Relaxed structures: I4/mcm Zr2Ni(110) on P63/mmc NbSe2(0001)

3 cells of Zr2Ni(110) on 7 of NbSe2(0001), with [1-1-3] along [5-4-10]; the film is strained by +1.1% and +0.5% in the plane and −0.8% along its normal. The learned potential PET-MAD placed the film on the substrate, for up to three pairs of terminations. DFT then relaxed up to 6 Å on each side of the interface, with the rest of the substrate held and the rest of the film rigid, and the same atoms of each slab alone.

The interface (14 Nb, 18 Ni, 28 Se and 36 Zr atoms), relaxed in r2SCAN+rVV10:
96
Lattice="-1.7333 9.0065 0 -6.9332 -6.0043 0 0 0 38.4" pbc="T T F"
Se -6.942 -4.002 7.426
Se -5.209 -1 7.426
Se -1.742 -1 7.426
Se -6.942 2.002 7.426
Se -3.475 2.002 7.426
Se -5.209 5.004 7.426
Se -1.742 5.004 7.426
Nb -5.206 -3 9.094
Nb -6.939 0.002 9.094
Nb -3.472 0.002 9.094
Nb -0.006 0.002 9.094
Nb -5.206 3.004 9.094
Nb -1.739 3.004 9.094
Nb -3.472 6.006 9.094
Se -6.939 -3.998 10.743
Se -5.206 -0.995 10.743
Se -1.739 -0.995 10.743
Se -6.939 2.007 10.743
Se -3.472 2.007 10.743
Se -5.206 5.009 10.743
Se -1.739 5.009 10.743
Se -1.725 0.991 13.746
Se -6.916 3.977 13.745
Se -1.74 6.978 13.742
Se -6.926 -2.027 13.761
Se -3.467 -2.03 13.76
Se -5.201 0.97 13.758
Se -3.458 3.972 13.763
Nb -5.205 -3.049 15.413
Nb -6.96 -0.023 15.405
Nb -3.442 -0.017 15.401
Nb -8.654 2.982 15.379
Nb -5.193 2.981 15.41
Nb -1.726 2.983 15.417
Nb -3.459 5.97 15.407
Se -6.928 -2.022 17.148
Se -3.465 -2.033 17.099
Se -5.221 0.958 17.089
Se -1.647 0.974 17.156
Se -6.962 3.931 17.174
Se -3.454 3.973 17.185
Se -1.774 7.045 17.158
Zr -3.402 0.022 18.901
Zr -5.16 -3.088 19.006
Zr -7.049 0.037 18.996
Zr -5.217 2.834 19.014
Zr -3.514 6.104 19.043
Zr -1.62 2.946 19.072
Zr -8.653 2.976 19.373
Ni -4.015 1.535 20.997
Ni -6.116 4.017 21.037
Zr -5.278 -0.844 21.113
Ni -2.286 -0.574 21.08
Ni -6.177 -3.362 21.244
Ni -7.776 -1.424 21.153
Zr -3.357 4.049 21.197
Ni -2.299 6.665 21.173
Zr -6.817 1.581 21.838
Zr -1.53 1.754 21.978
Zr -3.342 -2.754 22.095
Zr -5.608 -4.852 23.533
Zr -3.849 0.121 23.615
Zr -2.125 5.179 23.634
Zr -2.728 8.102 23.555
Zr -6.191 -1.925 23.691
Zr -4.502 3.121 23.687
Zr -6.761 1.122 25.075
Zr -1.561 2.122 25.075
Zr -5.028 6.125 25.075
Ni -5.894 -3.384 25.847
Ni -7.626 -1.38 25.845
Ni -2.426 -0.38 25.845
Ni -4.161 1.62 25.847
Ni -5.893 3.623 25.845
Ni -2.428 6.623 25.847
Zr -5.027 -0.877 26.62
Zr -8.494 3.125 26.62
Zr -3.294 4.126 26.62
Zr -7.366 -2.897 28.141
Zr -7.9 0.14 28.144
Zr -2.7 1.14 28.144
Zr -5.632 2.106 28.141
Zr -6.167 5.143 28.144
Zr -3.899 7.11 28.141
Zr -5.035 -0.883 29.561
Zr -8.502 3.119 29.561
Zr -3.302 4.12 29.561
Ni -5.896 -3.376 30.38
Ni -7.634 -1.379 30.379
Ni -2.435 -0.378 30.379
Ni -4.163 1.628 30.38
Ni -5.901 3.625 30.379
Ni -2.43 6.631 30.38
Zr -6.762 1.123 31.003
Zr -1.562 2.124 31.003
Zr -5.029 6.127 31.003

The strained slab of I4/mcm Zr2Ni(110) alone (18 Ni and 36 Zr atoms), relaxed in r2SCAN+rVV10:
54
Lattice="-1.7333 9.0065 0 -6.9332 -6.0043 0 0 0 25.6" pbc="T T F"
Zr -4.462 -3.782 6.971
Zr -7.396 -2.981 6.972
Zr -7.937 0.222 6.97
Zr -2.735 1.22 6.972
Zr -5.67 2.023 6.971
Zr -3.935 7.025 6.969
Zr -6.8 -5.884 8.124
Zr -5.067 -0.88 8.126
Zr -3.333 4.124 8.123
Ni -5.933 -3.383 9.049
Ni -7.666 -1.381 8.999
Ni -2.467 -0.379 9.001
Ni -4.201 1.621 9.048
Ni -5.933 3.622 9.001
Ni -2.467 6.625 9.049
Zr -3.333 -2.882 9.799
Zr -6.801 1.12 9.799
Zr -1.601 2.122 9.799
Zr -5.667 -4.902 11.258
Zr -6.2 -1.865 11.258
Zr -1 -0.864 11.258
Zr -3.934 0.102 11.258
Zr -4.466 3.139 11.258
Zr -2.201 5.106 11.258
Zr -3.335 -2.882 12.761
Zr -6.802 1.121 12.761
Zr -1.602 2.121 12.761
Ni -5.935 -3.385 13.534
Ni -7.667 -1.382 13.532
Ni -2.467 -0.381 13.532
Ni -4.202 1.619 13.534
Ni -5.933 3.622 13.532
Ni -2.468 6.622 13.534
Zr -6.801 -5.882 14.307
Zr -5.068 -0.878 14.307
Zr -3.334 4.125 14.307
Zr -4.474 -3.864 15.831
Zr -7.406 -2.898 15.827
Zr -2.206 -1.898 15.827
Zr -7.941 0.138 15.831
Zr -2.741 1.139 15.831
Zr -5.673 2.105 15.827
Zr -6.809 -5.888 17.248
Zr -5.076 -0.885 17.248
Zr -3.342 4.119 17.248
Ni -5.937 -3.377 18.067
Ni -7.675 -1.38 18.066
Ni -2.475 -0.379 18.066
Ni -4.204 1.627 18.067
Ni -5.942 3.624 18.066
Ni -2.471 6.63 18.067
Zr -3.336 -2.881 18.69
Zr -6.803 1.122 18.69
Zr -1.603 2.123 18.69

The interface (14 Nb, 18 Ni, 28 Se and 36 Zr atoms), relaxed in r2SCAN+rVV10:
96
Lattice="-1.7333 9.0065 0 -6.9332 -6.0043 0 0 0 38.4" pbc="T T F"
Se -6.942 -4.002 7.552
Se -5.209 -1 7.552
Se -1.742 -1 7.552
Se -6.942 2.002 7.552
Se -3.475 2.002 7.552
Se -5.209 5.004 7.552
Se -1.742 5.004 7.552
Nb -5.206 -3 9.22
Nb -6.939 0.002 9.22
Nb -3.472 0.002 9.22
Nb -0.006 0.002 9.22
Nb -5.206 3.004 9.22
Nb -1.739 3.004 9.22
Nb -3.472 6.006 9.22
Se -6.939 -3.998 10.869
Se -5.206 -0.995 10.869
Se -1.739 -0.995 10.869
Se -6.939 2.007 10.869
Se -3.472 2.007 10.869
Se -5.206 5.009 10.869
Se -1.739 5.009 10.869
Se -6.942 4.015 13.754
Se -7.006 -2.001 13.9
Se -3.413 -1.981 13.9
Se -5.225 0.895 13.892
Se -1.819 1.064 13.89
Se -3.437 4.035 13.88
Se -1.712 6.931 13.871
Nb -5.207 -2.929 15.432
Nb -0.09 -0.038 15.369
Nb -5.161 2.928 15.389
Nb -6.949 -0.074 15.611
Nb -3.481 -0.011 15.597
Nb -1.777 3.049 15.616
Nb -3.422 6.014 15.585
Se -6.959 3.966 16.82
Se -3.492 -2.075 17.248
Se -1.653 0.997 17.238
Se -3.687 3.971 17.237
Se -1.679 7.167 17.245
Se -5.245 1.039 17.281
Se -6.833 -2.13 17.364
Zr -1.829 5.012 18.746
Zr -3.452 0.009 19.005
Zr -6.971 4.038 19.361
Ni -4.224 -2.47 19.644
Ni -6.101 -0.455 19.559
Ni -7.941 1.511 19.61
Ni -0.944 0.566 19.692
Ni -4.336 4.451 19.69
Ni -2.65 2.534 19.769
Zr -6.945 -2.851 20.486
Zr -5.275 1.945 20.55
Zr -3.477 6.997 20.598
Zr -4.648 -0.968 21.923
Zr -7.552 0.002 21.89
Zr -2.344 1.031 21.946
Zr -2.904 4.025 21.921
Zr -8.129 3.009 22.009
Zr -5.803 5.024 22.016
Zr -6.963 -2.962 23.477
Zr -5.239 2.001 23.5
Zr -3.493 7.017 23.495
Ni -4.366 -2.487 24.241
Ni -6.098 -0.483 24.239
Ni -0.898 0.517 24.239
Ni -7.832 1.516 24.241
Ni -2.632 2.517 24.241
Ni -4.364 4.52 24.239
Zr -3.499 0.017 25.009
Zr -6.966 4.02 25.009
Zr -1.766 5.02 25.009
Zr -5.831 -1.999 26.52
Zr -6.372 1.036 26.52
Zr -1.173 2.037 26.52
Zr -4.098 3.005 26.52
Zr -4.639 6.04 26.52
Zr -2.365 8.009 26.52
Zr -3.503 0.022 28.012
Zr -6.969 4.025 28.012
Zr -1.769 5.026 28.012
Ni -4.367 -2.477 28.784
Ni -6.103 -0.478 28.785
Ni -0.903 0.523 28.785
Ni -7.834 1.526 28.784
Ni -2.634 2.527 28.784
Ni -4.369 4.526 28.785
Zr -6.969 -2.978 29.709
Zr -5.236 2.025 29.709
Zr -3.503 7.029 29.709
Zr -4.584 -0.906 30.866
Zr -7.627 -0.035 30.856
Zr -2.427 0.966 30.856
Zr -8.05 3.097 30.866
Zr -2.85 4.098 30.866
Zr -5.894 4.969 30.856

The strained slab of I4/mcm Zr2Ni(110) alone (18 Ni and 36 Zr atoms), relaxed in r2SCAN+rVV10:
54
Lattice="-1.7333 9.0065 0 -6.9332 -6.0043 0 0 0 25.6" pbc="T T F"
Zr -3.505 0.038 6.955
Zr -6.972 4.04 6.955
Zr -1.772 5.041 6.955
Ni -4.373 -2.464 7.521
Ni -6.106 -0.464 7.527
Ni -0.906 0.536 7.527
Ni -7.84 1.538 7.521
Ni -2.64 2.539 7.521
Ni -4.373 4.539 7.527
Zr -6.973 -2.967 8.365
Zr -5.24 2.037 8.365
Zr -3.507 7.04 8.365
Zr -4.643 -0.951 9.778
Zr -7.567 0.02 9.779
Zr -2.367 1.021 9.779
Zr -8.109 3.052 9.778
Zr -2.909 4.052 9.778
Zr -5.834 5.024 9.779
Zr -6.971 -2.966 11.324
Zr -5.238 2.037 11.324
Zr -3.505 7.041 11.324
Ni -4.372 -2.468 12.069
Ni -6.104 -0.465 12.067
Ni -0.904 0.536 12.067
Ni -7.839 1.535 12.069
Ni -2.639 2.535 12.069
Ni -4.37 4.538 12.067
Zr -3.505 0.035 12.837
Zr -6.972 4.038 12.837
Zr -1.772 5.039 12.837
Zr -5.837 -1.98 14.348
Zr -6.378 1.055 14.348
Zr -1.179 2.055 14.348
Zr -4.104 3.023 14.348
Zr -4.645 6.058 14.348
Zr -2.371 8.027 14.348
Zr -3.509 0.04 15.841
Zr -6.975 4.043 15.841
Zr -1.776 5.044 15.841
Ni -4.374 -2.458 16.612
Ni -6.109 -0.46 16.613
Ni -0.909 0.541 16.613
Ni -7.84 1.544 16.612
Ni -2.64 2.545 16.612
Ni -4.375 4.544 16.613
Zr -6.975 -2.96 17.538
Zr -5.242 2.044 17.538
Zr -3.509 7.047 17.538
Zr -4.59 -0.888 18.695
Zr -7.633 -0.016 18.685
Zr -2.434 0.984 18.685
Zr -8.056 3.115 18.695
Zr -2.857 4.116 18.695
Zr -5.9 4.987 18.685
